Relaxed structures: P63/mmc Cr2AlC(0001) on Fm-3m ZrO2(111)

7 cells of Cr2AlC(0001) on 4 of ZrO2(111), with [41-50] along [10-1]; the film is strained by −3.8% and −3.8% in the plane and +1.8% along its normal. The learned potential PET-MAD placed the film on the substrate, for up to three pairs of terminations. DFT then relaxed up to 6 Å on each side of the interface, with the rest of the substrate held and the rest of the film rigid, and the same atoms of each slab alone.

The strained slab of P63/mmc Cr2AlC(0001) alone (14 Al, 14 C and 28 Cr atoms), relaxed in r2SCAN+rVV10:
56
Lattice="7.1852 0 0 -3.5926 6.2226 0 0 0 24" pbc="T T F"
Cr 0.66 0.669 6.607
Cr 3.226 1.558 6.607
Cr -1.393 2.447 6.607
Cr 1.173 3.336 6.607
Cr 3.74 4.225 6.607
Cr -0.879 5.114 6.607
Cr 1.687 6.003 6.607
C 3.739 0.077 7.67
C 6.306 0.965 7.67
C 1.686 1.854 7.67
C 4.253 2.743 7.67
C -0.366 3.632 7.67
C 2.2 4.521 7.67
C -2.419 5.41 7.67
Cr 2.199 0.373 8.807
Cr 4.765 1.262 8.807
Cr 0.146 2.151 8.807
Cr 2.712 3.04 8.807
Cr -1.907 3.929 8.807
Cr 0.66 4.818 8.807
Cr 3.226 5.707 8.807
Al 0.659 0.668 10.915
Al 3.225 1.558 10.915
Al -1.394 2.446 10.915
Al 1.172 3.335 10.915
Al 3.738 4.224 10.915
Al -0.881 5.113 10.915
Al 1.685 6.002 10.915
Cr 2.2 0.37 13.02
Cr 4.767 1.259 13.02
Cr 0.148 2.148 13.02
Cr 2.714 3.037 13.02
Cr -1.905 3.925 13.02
Cr 0.661 4.814 13.02
Cr 3.227 5.703 13.02
C 3.739 0.074 14.137
C 6.306 0.963 14.137
C 1.687 1.852 14.137
C 4.253 2.741 14.137
C -0.366 3.63 14.137
C 2.2 4.519 14.137
C -2.419 5.407 14.137
Cr 0.661 0.667 15.238
Cr 3.227 1.556 15.238
Cr -1.392 2.445 15.238
Cr 1.175 3.334 15.238
Cr 3.741 4.223 15.238
Cr -0.878 5.112 15.238
Cr 1.688 6 15.238
Al 2.204 0.37 17.413
Al 4.77 1.259 17.413
Al 0.151 2.148 17.413
Al 2.717 3.037 17.413
Al -1.902 3.926 17.413
Al 0.664 4.815 17.413
Al 3.23 5.704 17.413

The interface (14 Al, 14 C, 28 Cr, 56 O and 28 Zr atoms), relaxed in r2SCAN+rVV10:
140
Lattice="7.1852 0 0 -3.5926 6.2226 0 0 0 46.08" pbc="T T F"
O 0.003 2.074 6.968
O 3.596 2.074 6.968
O -1.793 5.186 6.968
O 1.799 5.186 6.968
Zr 1.795 3.103 7.762
Zr 5.387 3.103 7.762
Zr -0.002 6.214 7.762
Zr 3.591 6.214 7.762
O 1.798 1.035 8.502
O 5.391 1.035 8.502
O 0.002 4.146 8.502
O 3.595 4.146 8.502
O -1.796 3.109 9.91
O 1.797 3.109 9.91
O -3.592 6.221 9.91
O 0.001 6.221 9.91
Zr 1.792 1.035 10.656
Zr 5.385 1.035 10.656
Zr -0.005 4.146 10.656
Zr 3.588 4.146 10.656
O 0.001 2.072 11.384
O 3.593 2.072 11.384
O -1.796 5.184 11.384
O 1.797 5.184 11.384
O 1.796 1.037 12.854
O 5.389 1.037 12.854
O 0 4.148 12.854
O 3.593 4.148 12.854
Zr 0 2.074 13.588
Zr 3.593 2.074 13.588
Zr -1.796 5.186 13.588
Zr 1.796 5.186 13.588
O 0 0 14.321
O 3.593 0 14.321
O -1.796 3.111 14.321
O 1.796 3.111 14.321
O 0 2.074 15.788
O 3.593 2.074 15.788
O -1.796 5.186 15.788
O 1.796 5.186 15.788
Zr 0 0 16.521
Zr 3.593 0 16.521
Zr -1.796 3.111 16.521
Zr 1.796 3.111 16.521
O 1.796 1.037 17.255
O 5.389 1.037 17.255
O 0 4.148 17.255
O 3.593 4.148 17.255
O 0 0 18.721
O 3.593 0 18.721
O -1.796 3.111 18.721
O 1.796 3.111 18.721
Zr 1.796 1.037 19.454
Zr 5.389 1.037 19.454
Zr 0 4.148 19.454
Zr 3.593 4.148 19.454
O 0 2.074 20.188
O 3.593 2.074 20.188
O -1.796 5.186 20.188
O 1.796 5.186 20.188
O 3.593 4.149 21.564
O 1.688 1.097 21.698
O 5.495 1.1 21.696
O -0.001 4.025 21.698
Zr -0.001 2.074 22.373
Zr 3.597 2.064 22.389
Zr -1.791 5.195 22.39
Zr 1.784 5.186 22.389
O 3.593 0 22.716
O 1.954 3.19 23.223
O 5.24 3.207 23.227
O 3.58 6.046 23.227
O 0 2.075 24.463
O 3.64 1.767 24.701
O 1.498 5.288 24.7
O -1.558 5.388 24.699
Zr 5.337 3.047 25.319
Zr 1.766 3.185 25.316
Zr -3.512 6.213 25.32
O 3.592 4.149 25.514
Zr 3.593 -0.001 25.699
O 5.787 1.06 26.398
O 1.566 1.378 26.405
O -0.187 3.784 26.406
Al 6.075 0.866 28.211
Al 1.582 1.73 28.216
Al -0.514 3.628 28.215
Al 4.11 2.68 28.385
Al 2.043 4.429 28.387
Al -2.597 5.343 28.386
Al 3.581 0 28.519
Cr -0.015 2.074 30.321
Cr 2.03 0.308 30.449
Cr 2.566 2.958 30.448
Cr -2.071 3.867 30.449
Cr 0.494 4.727 30.45
Cr 3.055 5.622 30.449
Cr 4.619 1.189 30.451
C 0.486 0.609 31.528
C 5.652 2.374 31.528
C 1.005 3.239 31.527
C 3.069 1.482 31.564
C 3.578 4.148 31.566
C -1.043 5.04 31.564
C 1.523 5.923 31.564
Cr 6.15 0.896 32.658
Cr 1.517 1.778 32.658
Cr 4.102 2.665 32.667
Cr -0.523 3.547 32.658
Cr 2.032 4.435 32.667
Cr -2.585 5.344 32.667
Cr -0.014 6.221 32.674
Al 2.038 0.296 34.768
Al 4.604 1.185 34.768
Al -0.015 2.074 34.768
Al 2.551 2.963 34.768
Al -2.068 3.852 34.768
Al 0.498 4.741 34.768
Al 3.064 5.63 34.768
Cr 3.58 0.003 36.873
Cr 6.147 0.891 36.873
Cr 1.527 1.78 36.873
Cr 4.094 2.669 36.873
Cr -0.525 3.558 36.873
Cr 2.041 4.447 36.873
Cr -2.578 5.336 36.873
C 0.499 0.595 38.015
C 3.065 1.484 38.015
C 5.632 2.373 38.015
C 1.012 3.262 38.015
C 3.579 4.151 38.015
C -1.04 5.04 38.015
C 1.526 5.929 38.015
Cr 2.039 0.297 39.096
Cr 4.605 1.186 39.096
Cr -0.014 2.075 39.096
Cr 2.552 2.964 39.096
Cr -2.067 3.853 39.096
Cr 0.499 4.742 39.096
Cr 3.065 5.631 39.096

The strained slab of P63/mmc Cr2AlC(0001) alone (14 Al, 14 C and 28 Cr atoms), relaxed in r2SCAN+rVV10:
56
Lattice="7.1852 0 0 -3.5926 6.2226 0 0 0 24" pbc="T T F"
Al 3.569 0 6.632
Al 6.135 0.889 6.632
Al 1.516 1.778 6.632
Al 4.082 2.667 6.632
Al -0.537 3.556 6.632
Al 2.03 4.445 6.632
Al -2.59 5.334 6.632
Cr 2.027 0.295 8.748
Cr 4.593 1.184 8.748
Cr -0.026 2.073 8.748
Cr 2.54 2.962 8.747
Cr -2.079 3.851 8.748
Cr 0.487 4.74 8.748
Cr 3.054 5.629 8.748
C 0.488 0.591 9.867
C 3.054 1.48 9.867
C 5.62 2.369 9.867
C 1.001 3.258 9.867
C 3.567 4.147 9.867
C -1.052 5.036 9.867
C 1.514 5.925 9.867
Cr 6.134 0.887 10.981
Cr 1.515 1.776 10.981
Cr 4.081 2.665 10.981
Cr -0.538 3.554 10.981
Cr 2.028 4.443 10.981
Cr -2.591 5.332 10.981
Cr -0.025 6.22 10.981
Al 2.027 0.295 13.086
Al 4.593 1.184 13.086
Al -0.026 2.073 13.086
Al 2.54 2.962 13.086
Al -2.079 3.851 13.086
Al 0.487 4.74 13.086
Al 3.053 5.629 13.086
Cr 3.569 0.001 15.19
Cr 6.136 0.89 15.19
Cr 1.516 1.779 15.19
Cr 4.083 2.668 15.19
Cr -0.537 3.557 15.19
Cr 2.03 4.446 15.19
Cr -2.589 5.335 15.19
C 0.488 0.594 16.333
C 3.054 1.483 16.333
C 5.62 2.372 16.333
C 1.001 3.261 16.333
C 3.567 4.149 16.333
C -1.052 5.038 16.333
C 1.515 5.927 16.333
Cr 2.027 0.296 17.413
Cr 4.594 1.185 17.413
Cr -0.025 2.074 17.413
Cr 2.541 2.963 17.413
Cr -2.078 3.852 17.413
Cr 0.488 4.741 17.413
Cr 3.054 5.63 17.413
